Relaxed structures from a DFT study of HexSH adsorbed on amorphous Si3N4 with 4.3 NH2 and 4.3 NH per nm²

They can include metastable forms and reference structures, such as a clean host or a free molecule. Learned potentials proposed many of the starting structures, and made any amorphous part.

A slab (C6H42N46SSi31), relaxed in r2SCAN+rVV10 with the first 39 atoms held:
126
Lattice="10.7284 0 0 0.5929 10.8538 0 0 0 33" pbc="T T F"
H 2.188 4.547 5
H 5.754 2.33 5.18
H 10.494 4.261 5.169
H 3.997 7.335 5.398
H 6.981 8.052 5.417
H 3.483 2.948 5.589
H 6.258 10.457 5.727
H 5.228 4.859 5.786
Si 1.007 4.577 5.898
H 1.956 8.568 6.009
H 10.335 1.802 6.179
N 3.734 6.919 6.282
Si 5.192 1.868 6.478
N 3.711 2.662 6.536
N 8.811 6.255 6.483
H 2.967 10.382 6.474
N 5.474 0.144 6.553
H 8.732 0.884 6.606
H 11.187 8.916 6.608
N 0.959 6.191 6.706
Si 7.428 7.49 6.714
N 8.138 0.096 6.828
Si 4.791 5.75 6.882
Si 2.231 7.385 6.867
N 10.335 8.554 7.019
N 1.193 3.546 7.276
Si 10.277 6.88 7.401
N 3.258 10.443 7.433
Si 10.619 2.415 7.501
N 6.178 6.616 7.522
Si 6.697 0.455 7.707
N 6.376 2.136 7.84
Si 2.889 3.427 7.774
Si 9.291 9.658 7.783
Si 8.696 4.95 7.914
N 7.897 8.588 7.904
N 9.094 3.269 7.985
N 3.942 4.813 8.137
N 2.371 7.853 8.543
Si 2.264 0.795 8.616
N 0.543 1.14 8.561
Si 3.487 9.26 8.63
Si 7.495 3.03 8.837
N 9.799 5.964 8.788
N 7.275 4.742 8.895
N 3.078 2.262 8.998
N 4.979 8.625 9.002
Si 6.637 8.919 9.039
Si 6.422 6.202 9.218
N 7.102 10.532 9.342
N 9.646 10.53 9.309
Si 3.919 5.095 9.821
N 3.429 10.559 9.808
Si 10.526 0.27 9.893
Si 1.966 7.068 10.1
N 7.022 7.596 10.11
N 5.009 6.282 10.243
N 2.292 5.343 10.265
Si 10.032 5.748 10.449
N 7.787 2.455 10.455
Si 8.427 10.344 10.505
Si 3.655 2.446 10.623
N 4.629 3.792 10.599
Si 4.709 7.941 10.623
N 0.968 9.682 10.601
N 10.519 4.111 10.816
N 0.385 7.052 10.761
N 3.035 7.992 11.141
N 4.74 1.268 11.248
N 10.477 1.355 11.267
Si 9.427 2.771 11.271
N 8.969 8.867 11.348
Si 4.377 10.704 11.266
Si 1.453 4.251 11.368
Si 10.639 8.579 11.411
Si 6.449 1.775 11.545
H 5.104 4.021 11.466
N 8.731 6.036 11.521
Si 7.921 7.523 11.549
N 2.22 2.696 11.58
N 5.248 9.275 11.604
Si 2.145 9.367 11.832
N 7.382 0.386 11.898
Si 1.262 1.398 12.226
H 8.567 5.326 12.227
N 2.937 10.834 12.313
H 5.826 9.138 12.429
H 7.85 10.664 12.718
N 6.201 2.874 12.825
N 9.003 3.211 12.9
N 1.568 4.968 12.943
N 0.856 8.818 12.87
H 1.15 5.884 13.047
N 7.071 7.71 13.043
H 6.898 3.525 13.147
H 6.354 7.028 13.29
H 8.526 2.479 13.414
H 5.381 2.818 13.406
H 9.85 3.424 13.418
H 3.625 5.201 13.391
H 0.955 8.15 13.62
H 1.298 4.36 13.708
N 0.775 1.833 13.831
H 7.687 7.833 13.837
H 10.713 1.295 14.165
H 3.758 1.401 14.309
S 4.569 5.613 14.284
H 3.128 7.536 14.429
H 1.527 1.724 14.502
H 3.962 9.639 14.694
H 6.196 10.681 14.813
C 3.416 6.752 15.134
C 4.201 1.389 15.309
H 4.91 2.215 15.383
H 2.527 6.171 15.385
H 5.806 8.102 15.402
C 4.86 0.045 15.591
C 4.447 9.755 15.67
H 3.405 1.586 16.035
C 5.068 8.442 16.136
C 4.041 7.34 16.391
H 3.652 10.037 16.373
H 5.414 0.1 16.535
H 4.492 6.529 16.971
H 3.235 7.752 17.009
H 5.619 8.628 17.065

A slab (C6H42N46SSi31), relaxed in r2SCAN+rVV10 with the first 39 atoms held:
126
Lattice="10.7284 0 0 0.5929 10.8538 0 0 0 33" pbc="T T F"
H 2.188 4.547 5
H 5.754 2.33 5.18
H 10.494 4.261 5.169
H 3.997 7.335 5.398
H 6.981 8.052 5.417
H 3.483 2.948 5.589
H 6.258 10.457 5.727
H 5.228 4.859 5.786
Si 1.007 4.577 5.898
H 1.956 8.568 6.009
H 10.335 1.802 6.179
N 3.734 6.919 6.282
Si 5.192 1.868 6.478
N 3.711 2.662 6.536
N 8.811 6.255 6.483
H 2.967 10.382 6.474
N 5.474 0.144 6.553
H 8.732 0.884 6.606
H 11.187 8.916 6.608
N 0.959 6.191 6.706
Si 7.428 7.49 6.714
N 8.138 0.096 6.828
Si 4.791 5.75 6.882
Si 2.231 7.385 6.867
N 10.335 8.554 7.019
N 1.193 3.546 7.276
Si 10.277 6.88 7.401
N 3.258 10.443 7.433
Si 10.619 2.415 7.501
N 6.178 6.616 7.522
Si 6.697 0.455 7.707
N 6.376 2.136 7.84
Si 2.889 3.427 7.774
Si 9.291 9.658 7.783
Si 8.696 4.95 7.914
N 7.897 8.588 7.904
N 9.094 3.269 7.985
N 3.942 4.813 8.137
N 2.371 7.853 8.543
Si 2.265 0.794 8.617
N 0.544 1.145 8.562
Si 3.488 9.259 8.629
Si 7.495 3.029 8.84
N 9.799 5.96 8.786
N 7.274 4.741 8.893
N 3.083 2.259 8.995
N 4.981 8.625 9.001
Si 6.639 8.918 9.041
Si 6.425 6.2 9.22
N 7.098 10.533 9.342
N 9.641 10.541 9.307
Si 3.921 5.092 9.823
N 3.429 10.557 9.811
Si 10.522 0.281 9.89
Si 1.969 7.059 10.093
N 7.028 7.595 10.112
N 5.011 6.281 10.248
N 2.294 5.339 10.266
Si 10.031 5.737 10.447
N 7.784 2.458 10.462
Si 8.422 10.354 10.503
Si 3.654 2.447 10.621
N 4.636 3.789 10.598
Si 4.709 7.941 10.618
N 0.967 9.686 10.578
N 11.111 7.048 10.742
N 10.521 4.109 10.829
N 3.034 7.989 11.134
N 4.738 1.268 11.248
N 10.474 1.351 11.276
Si 9.427 2.772 11.283
N 8.969 8.876 11.342
Si 4.376 10.706 11.271
Si 1.462 4.259 11.392
Si 10.638 8.575 11.371
H 5.084 4.021 11.479
N 8.719 6.027 11.509
Si 6.445 1.778 11.551
N 2.221 2.695 11.572
Si 7.931 7.525 11.551
N 5.249 9.274 11.602
Si 2.146 9.37 11.803
N 7.379 0.389 11.902
Si 1.264 1.408 12.231
H 8.607 5.349 12.256
N 2.929 10.831 12.316
H 5.788 9.117 12.447
H 7.838 10.668 12.723
N 6.19 2.873 12.837
N 0.852 8.8 12.835
N 9.003 3.192 12.918
N 1.584 4.977 12.952
H 1.256 5.926 13.056
N 7.12 7.72 13.068
H 6.924 3.461 13.199
H 8.588 2.424 13.437
H 5.379 2.788 13.428
H 9.851 3.439 13.42
H 6.576 6.953 13.441
H 0.986 8.08 13.53
H 1.299 4.4 13.733
H 4.55 6.249 13.652
N 0.804 1.882 13.829
H 7.697 8.116 13.801
H 10.206 10.011 13.964
H 10.762 1.363 14.241
H 3.192 8.27 14.359
H 1.581 1.837 14.479
C 4.571 5.89 14.686
H 3.779 5.142 14.753
H 5.526 5.388 14.867
H 1.828 10.184 14.911
S 9.692 10.235 15.2
H 2.233 7.126 15.287
C 3.077 7.824 15.355
H 10.962 8.245 15.609
C 4.342 7.032 15.669
H 5.196 7.719 15.654
C 1.647 9.87 15.942
C 10.987 9.248 16.037
C 2.781 8.931 16.365
H 3.69 9.529 16.492
H 1.66 10.776 16.556
H 4.286 6.637 16.69
H 10.666 9.159 17.076
H 2.568 8.49 17.347

A slab (C6H42N46SSi31), relaxed in r2SCAN+rVV10 with the first 39 atoms held:
126
Lattice="10.7284 0 0 0.5929 10.8538 0 0 0 33" pbc="T T F"
H 2.188 4.547 5
H 5.754 2.33 5.18
H 10.494 4.261 5.169
H 3.997 7.335 5.398
H 6.981 8.052 5.417
H 3.483 2.948 5.589
H 6.258 10.457 5.727
H 5.228 4.859 5.786
Si 1.007 4.577 5.898
H 1.956 8.568 6.009
H 10.335 1.802 6.179
N 3.734 6.919 6.282
Si 5.192 1.868 6.478
N 3.711 2.662 6.536
N 8.811 6.255 6.483
H 2.967 10.382 6.474
N 5.474 0.144 6.553
H 8.732 0.884 6.606
H 11.187 8.916 6.608
N 0.959 6.191 6.706
Si 7.428 7.49 6.714
N 8.138 0.096 6.828
Si 4.791 5.75 6.882
Si 2.231 7.385 6.867
N 10.335 8.554 7.019
N 1.193 3.546 7.276
Si 10.277 6.88 7.401
N 3.258 10.443 7.433
Si 10.619 2.415 7.501
N 6.178 6.616 7.522
Si 6.697 0.455 7.707
N 6.376 2.136 7.84
Si 2.889 3.427 7.774
Si 9.291 9.658 7.783
Si 8.696 4.95 7.914
N 7.897 8.588 7.904
N 9.094 3.269 7.985
N 3.942 4.813 8.137
N 2.371 7.853 8.543
Si 2.263 0.795 8.615
N 0.541 1.138 8.559
Si 3.484 9.261 8.629
Si 7.496 3.029 8.836
N 9.799 5.964 8.789
N 7.275 4.742 8.895
N 3.075 2.263 9
N 4.979 8.626 8.996
Si 6.637 8.919 9.038
Si 6.422 6.201 9.218
N 7.104 10.531 9.342
N 9.647 10.525 9.309
Si 3.918 5.096 9.823
N 3.427 10.559 9.806
Si 10.528 0.267 9.893
Si 1.965 7.07 10.102
N 7.022 7.595 10.108
N 5.009 6.283 10.248
N 2.294 5.346 10.272
N 7.791 2.454 10.453
Si 10.035 5.748 10.452
Si 8.43 10.333 10.504
Si 3.655 2.449 10.624
N 4.635 3.793 10.596
Si 4.708 7.946 10.615
N 0.968 9.68 10.601
N 10.525 4.115 10.824
N 0.386 7.051 10.765
N 3.036 7.997 11.14
N 4.743 1.268 11.239
N 10.484 1.357 11.264
Si 9.434 2.772 11.27
Si 4.377 10.707 11.261
Si 1.46 4.262 11.389
Si 10.642 8.577 11.421
N 8.968 8.857 11.352
Si 6.456 1.762 11.53
H 5.098 4.019 11.47
N 8.732 6.035 11.524
N 2.227 2.703 11.589
Si 7.915 7.517 11.551
N 5.255 9.28 11.592
Si 2.143 9.375 11.837
N 7.388 0.379 11.893
Si 1.268 1.402 12.226
H 8.557 5.319 12.221
N 2.943 10.84 12.312
H 5.805 9.151 12.435
H 7.847 10.655 12.711
N 6.204 2.847 12.822
N 9.005 3.199 12.903
N 0.857 8.827 12.872
N 1.566 4.967 12.969
N 7.054 7.699 13.04
H 1.068 5.837 13.109
H 6.914 3.469 13.176
H 6.243 7.136 13.268
H 8.562 2.44 13.411
H 5.395 2.743 13.409
H 9.852 3.428 13.415
H 3.263 6.718 13.453
H 0.986 8.192 13.646
H 1.355 4.319 13.719
N 0.772 1.826 13.832
H 7.637 7.78 13.863
H 4.764 4.728 14.06
H 10.713 1.276 14.156
H 1.519 1.702 14.506
H 3.748 2.534 14.599
S 3.65 7.35 14.58
H 2.995 0.044 15
C 4.921 4.949 15.122
H 5.853 5.521 15.185
H 2.822 5.317 15.541
H 6.02 3.182 15.629
C 3.779 5.837 15.586
C 3.952 2.628 15.677
H 5.221 0.905 15.773
C 5.067 3.647 15.905
C 3.201 0.22 16.059
H 3.016 2.984 16.125
C 4.298 1.257 16.249
H 2.271 0.54 16.539
H 4.071 10.113 16.496
H 3.931 6.173 16.615
H 5.143 3.865 16.978
H 4.531 1.367 17.314

A slab (C6H42N46SSi31), relaxed in r2SCAN+rVV10 with the first 39 atoms held:
126
Lattice="10.7284 0 0 0.5929 10.8538 0 0 0 33" pbc="T T F"
H 2.188 4.547 5
H 5.754 2.33 5.18
H 10.494 4.261 5.169
H 3.997 7.335 5.398
H 6.981 8.052 5.417
H 3.483 2.948 5.589
H 6.258 10.457 5.727
H 5.228 4.859 5.786
Si 1.007 4.577 5.898
H 1.956 8.568 6.009
H 10.335 1.802 6.179
N 3.734 6.919 6.282
Si 5.192 1.868 6.478
N 3.711 2.662 6.536
N 8.811 6.255 6.483
H 2.967 10.382 6.474
N 5.474 0.144 6.553
H 8.732 0.884 6.606
H 11.187 8.916 6.608
N 0.959 6.191 6.706
Si 7.428 7.49 6.714
N 8.138 0.096 6.828
Si 4.791 5.75 6.882
Si 2.231 7.385 6.867
N 10.335 8.554 7.019
N 1.193 3.546 7.276
Si 10.277 6.88 7.401
N 3.258 10.443 7.433
Si 10.619 2.415 7.501
N 6.178 6.616 7.522
Si 6.697 0.455 7.707
N 6.376 2.136 7.84
Si 2.889 3.427 7.774
Si 9.291 9.658 7.783
Si 8.696 4.95 7.914
N 7.897 8.588 7.904
N 9.094 3.269 7.985
N 3.942 4.813 8.137
N 2.371 7.853 8.543
Si 2.267 0.796 8.618
N 0.547 1.141 8.557
Si 3.486 9.261 8.63
Si 7.498 3.026 8.84
N 9.792 5.973 8.783
N 7.277 4.742 8.9
N 3.081 2.262 8.999
N 4.981 8.624 8.994
Si 6.637 8.923 9.037
Si 6.421 6.2 9.218
N 7.104 10.534 9.342
N 9.651 10.541 9.305
Si 3.922 5.083 9.824
N 3.435 10.559 9.81
Si 10.536 0.274 9.895
Si 1.971 7.058 10.102
N 7.006 7.602 10.119
N 5.007 6.276 10.247
N 2.303 5.333 10.297
Si 10.026 5.747 10.438
N 7.794 2.444 10.454
Si 8.434 10.352 10.498
Si 3.656 2.445 10.627
N 4.644 3.782 10.592
Si 4.722 7.944 10.613
N 0.973 9.674 10.583
N 10.503 4.109 10.777
N 0.386 7.042 10.755
N 3.043 7.983 11.142
N 4.74 1.266 11.257
N 10.501 1.352 11.272
Si 9.442 2.755 11.268
N 8.976 8.867 11.326
Si 4.375 10.703 11.277
Si 1.416 4.231 11.369
Si 10.644 8.575 11.395
Si 6.456 1.771 11.548
H 5.139 3.987 11.457
N 8.732 6.042 11.519
Si 7.929 7.533 11.546
N 2.222 2.705 11.58
N 5.243 9.271 11.611
Si 2.143 9.362 11.818
N 7.389 0.382 11.899
H 8.516 5.319 12.195
Si 1.295 1.399 12.274
N 2.933 10.814 12.316
H 5.859 9.145 12.409
H 7.869 10.661 12.722
N 6.218 2.905 12.803
H 4.153 5.88 12.79
N 9.057 3.22 12.901
N 0.853 8.811 12.856
N 1.253 4.807 13.004
H 0.879 5.746 13.084
N 7.116 7.749 13.056
H 7.011 3.41 13.175
H 9.849 3.713 13.304
H 6.444 7.053 13.373
H 8.822 2.447 13.512
H 5.466 2.764 13.46
H 2.107 4.742 13.549
H 0.96 8.121 13.586
H 7.75 7.957 13.818
N 0.997 1.749 13.916
H 3.371 7.859 14.033
S 4.478 5.73 14.09
H 0.736 2.685 14.184
H 0.563 1.046 14.494
H 3.72 1.682 14.598
C 3.378 7.037 14.75
H 6.118 10.795 14.695
H 2.37 6.625 14.819
H 3.829 9.94 14.79
H 5.7 8.271 15.273
C 4.344 1.566 15.487
H 5.135 2.32 15.475
C 4.915 0.158 15.583
C 4.421 9.951 15.713
C 4.967 8.563 16.032
C 3.873 7.501 16.117
H 3.706 1.782 16.348
H 5.592 0.088 16.443
H 3.731 10.249 16.514
H 4.214 6.633 16.69
H 3.02 7.912 16.667
H 5.508 8.607 16.984
